Relaxed structures: SnB2TiO6

One point defect at a time was put into SnB2TiO6: B vacancy; O vacancy; O interstitial. The perfect cell has 40 atoms. Its lattice was held, and the atoms relaxed.

A neutral B vacancy in SnB2TiO6 (R-3), 40-atom cell, relaxed in r2SCAN:
39
Lattice="0 -5.6553 -5.3573 4.8976 -2.8276 5.3573 -4.8976 -2.8276 5.3573" pbc="T T T"
Sn -2.42 -7.059 -2.607
O -0.701 -6.714 -1.607
B -0.155 -5.443 -1.324
O -1.009 -4.339 -1.322
O 1.166 -5.287 -1.086
Ti -4.817 -8.463 0.043
O -3.617 -7.426 1.02
O 1.191 -7.2 0.964
B -2.259 -7.122 1.031
O -1.79 -5.828 0.955
O 0.395 -1.588 0.957
O 0.583 -3.943 1.119
O 3.36 -8.209 1.24
O -1.326 -8.107 1.17
B 2.544 -7.069 1.172
B -0.181 -2.82 1.188
O 3.026 -5.799 1.379
O -1.535 -2.901 1.514
Sn 0.027 -5.697 2.312
Sn 4.795 -5.523 2.728
Sn 2.453 -1.615 2.652
O 1.347 -8.382 4.025
O 3.853 -4.087 4.016
O -3.15 -3.011 3.983
O -2.919 -5.403 4.09
B -0.043 -8.576 4.223
B -2.325 -4.151 4.168
O 1.658 -3.181 4.218
O -0.502 -9.881 4.26
O -0.908 -7.547 4.347
B 2.484 -4.281 4.25
O -0.994 -4.01 4.396
O 1.935 -5.495 4.484
Ti -2.449 -6.939 5.323
Ti 2.185 -7.098 5.425
Ti 0.218 -3.124 5.608
O 0.896 -7.201 6.589
O -1.813 -5.922 6.592
O 0.893 -4.163 6.878

A neutral B vacancy in SnB2TiO6 (R-3), 40-atom cell, relaxed in PBEsol:
39
Lattice="0 -5.6494 -5.3197 4.8925 -2.8247 5.3197 -4.8925 -2.8247 5.3197" pbc="T T T"
Sn -2.417 -7.046 -2.593
O -0.684 -6.738 -1.583
B -0.141 -5.462 -1.306
O -0.996 -4.353 -1.294
O 1.19 -5.307 -1.101
Ti -4.83 -8.448 0.043
O -3.637 -7.41 1.038
O 1.166 -7.204 0.977
B -2.271 -7.118 1.034
O -1.79 -5.829 0.957
O 0.401 -1.572 0.974
O 0.606 -3.94 1.119
O 3.353 -8.19 1.24
O -1.356 -8.131 1.162
B 2.521 -7.054 1.158
B -0.165 -2.82 1.178
O 3.008 -5.774 1.329
O -1.534 -2.911 1.473
Sn 0.017 -5.678 2.406
Sn 2.425 -1.549 2.638
Sn 4.836 -5.533 2.734
O 1.359 -8.363 3.988
O -2.937 -5.41 4.048
O 3.857 -4.072 4.01
O -3.164 -3.009 3.963
B -2.338 -4.154 4.126
O -0.504 -9.855 4.226
B -0.034 -8.551 4.184
B 2.482 -4.275 4.209
O 1.644 -3.178 4.192
O -0.896 -7.509 4.286
O -0.995 -4.022 4.322
O 1.933 -5.508 4.388
Ti -2.438 -6.956 5.328
Ti 2.215 -7.088 5.39
Ti 0.209 -3.113 5.563
O 0.909 -7.189 6.532
O -1.798 -5.882 6.525
O 0.887 -4.172 6.806

A neutral O vacancy in SnB2TiO6 (R-3), 40-atom cell, relaxed in r2SCAN:
39
Lattice="0 -5.6553 -5.3573 4.8976 -2.8276 5.3573 -4.8976 -2.8276 5.3573" pbc="T T T"
Sn 2.305 -7.073 -2.611
Sn -1.997 -6.951 -2.541
O 1.249 -5.605 -1.307
B -0.103 -5.819 -1.208
O -0.916 -4.761 -0.959
Ti 2.407 -4.306 -0.081
Ti -4.878 -8.427 0.042
Ti -2.405 -4.16 0.04
O -1.542 -7.946 0.853
O 2.787 -5.823 0.942
O 0.938 -3.779 0.934
O 1.107 -7.478 1.072
B 2.427 -7.128 1.115
B -2.429 -6.952 1.126
B 0.039 -2.777 1.138
O -1.295 -3.043 1.202
O -3.761 -7.232 1.287
O -1.985 -5.674 1.345
O 3.408 -8.062 1.368
O 0.451 -1.485 1.419
Sn -4.75 -5.659 2.581
Sn -0.154 -5.659 2.734
O -0.932 -7.481 3.98
O -2.894 -5.613 3.968
O 1.47 -3.154 4.043
O -1.15 -3.993 4.078
B 0.047 -8.432 4.229
B -2.485 -4.308 4.191
O 1.368 -8.095 4.283
B 2.42 -4.152 4.283
O -0.341 -9.734 4.392
O 2.041 -5.459 4.357
O 3.733 -3.812 4.386
O -3.407 -3.34 4.427
Ti -0.009 -2.92 5.389
O -1.343 -6.07 6.301
B -0.026 -5.74 6.426
O 0.338 -4.423 6.372
O 0.917 -6.723 6.632

A neutral O vacancy in SnB2TiO6 (R-3), 40-atom cell, relaxed in PBEsol:
39
Lattice="0 -5.6494 -5.3197 4.8925 -2.8247 5.3197 -4.8925 -2.8247 5.3197" pbc="T T T"
Sn 2.356 -7.051 -2.606
Sn -2.012 -6.971 -2.491
B -0.072 -5.818 -1.164
O 1.276 -5.561 -1.241
O -0.931 -4.774 -0.984
Ti 2.412 -4.279 -0.053
Ti -4.879 -8.454 0.021
Ti -2.426 -4.176 0.028
O -1.527 -7.929 0.868
O 2.85 -5.796 1.021
O 0.91 -3.841 1.008
O 1.112 -7.414 1.08
B 2.45 -7.104 1.121
B -2.449 -6.947 1.11
B 0.025 -2.801 1.125
O -3.78 -7.257 1.242
O -1.323 -3.043 1.157
O 3.401 -8.085 1.323
O -2.032 -5.655 1.326
O 0.461 -1.505 1.344
Sn -4.797 -5.657 2.554
Sn -0.099 -5.645 2.693
O -0.931 -7.469 4.025
O -2.872 -5.593 4.03
O -1.122 -3.948 4.041
O 1.497 -3.137 4.024
B 0.03 -8.452 4.204
O 1.367 -8.142 4.222
B -2.459 -4.278 4.168
B 2.42 -4.169 4.219
O -0.388 -9.757 4.314
O 2.006 -5.475 4.26
O 3.752 -3.866 4.292
O -3.389 -3.292 4.337
Ti 0.011 -2.876 5.343
O -1.379 -6.009 6.348
O 0.349 -4.386 6.339
B -0.043 -5.7 6.392
O 0.884 -6.711 6.537

A neutral O interstitial in SnB2TiO6 (R-3), 40-atom cell, relaxed in r2SCAN:
41
Lattice="0 -5.6553 -5.3573 4.8976 -2.8276 5.3573 -4.8976 -2.8276 5.3573" pbc="T T T"
Sn -2.453 -7.043 -2.528
Sn -0.066 -2.81 -2.085
O 1.615 -5.631 -1.358
O -0.61 -4.703 -1.067
B 0.258 -5.774 -1.047
O -0.269 -6.962 -0.667
O -0.009 -1.761 0.003
Ti -2.254 -4.229 0.179
Ti -0.043 -8.539 0.256
O 1.117 -3.777 0.799
O 3.324 -8.023 0.938
O -3.769 -7.57 0.922
O 2.909 -5.705 1.045
B 0.234 -2.683 1.141
B 2.443 -6.99 1.153
B -2.498 -7.252 1.271
O -1.986 -5.974 1.257
O -1.127 -3.358 1.345
O 1.133 -7.28 1.481
O -1.629 -8.289 1.667
O 0.806 -1.93 2.229
Sn -0.112 -5.659 2.586
O 3.321 -3.294 3.711
O -3.488 -3.16 3.812
O -0.554 -9.577 4.037
O -2.751 -5.479 4.04
O -0.658 -7.221 4.122
B 0.117 -8.351 4.155
O 1.475 -8.329 4.24
O 2.634 -5.543 4.224
B 2.383 -4.202 4.198
B -2.546 -4.131 4.167
O -1.337 -3.708 4.608
O 1.227 -3.645 4.583
Ti -2.255 -7.016 5.363
O 1.034 -6.53 6.285
O -1.253 -5.744 6.515
B 0.124 -5.564 6.583
O 0.524 -4.31 6.987
Sn -2.249 -4.308 8.141
Ti -0.109 -5.57 10.538

A neutral O interstitial in SnB2TiO6 (R-3), 40-atom cell, relaxed in PBEsol:
41
Lattice="0 -5.6494 -5.3197 4.8925 -2.8247 5.3197 -4.8925 -2.8247 5.3197" pbc="T T T"
Sn -2.395 -7.051 -2.524
Sn -0.07 -2.786 -2.097
O 1.614 -5.626 -1.324
O -0.618 -4.688 -1.058
B 0.245 -5.767 -1.04
O -0.31 -6.96 -0.696
O -0.01 -1.77 -0.001
Ti -2.263 -4.232 0.166
Ti -0.043 -8.526 0.25
O 1.114 -3.79 0.829
O -3.775 -7.552 0.929
O 3.317 -8.04 0.952
B 2.442 -6.991 1.148
O 2.932 -5.707 1.059
B 0.225 -2.689 1.142
O -1.989 -5.949 1.244
B -2.496 -7.233 1.264
O 1.117 -7.255 1.441
O -1.132 -3.348 1.361
O -1.619 -8.271 1.649
O 0.789 -1.906 2.222
Sn -0.112 -5.596 2.569
O 3.347 -3.303 3.684
O -3.486 -3.168 3.789
O -0.537 -9.574 4.013
O -2.757 -5.498 4.016
B 0.127 -8.337 4.128
O -0.662 -7.212 4.108
B -2.546 -4.146 4.139
O 1.49 -8.302 4.212
O 2.611 -5.543 4.195
B 2.385 -4.195 4.164
O 1.226 -3.611 4.513
O -1.321 -3.729 4.559
Ti -2.257 -7.029 5.325
O 1.033 -6.534 6.256
O -1.259 -5.741 6.47
B 0.122 -5.556 6.534
O 0.53 -4.295 6.918
Sn -2.242 -4.307 8.078
Ti -0.102 -5.573 10.465
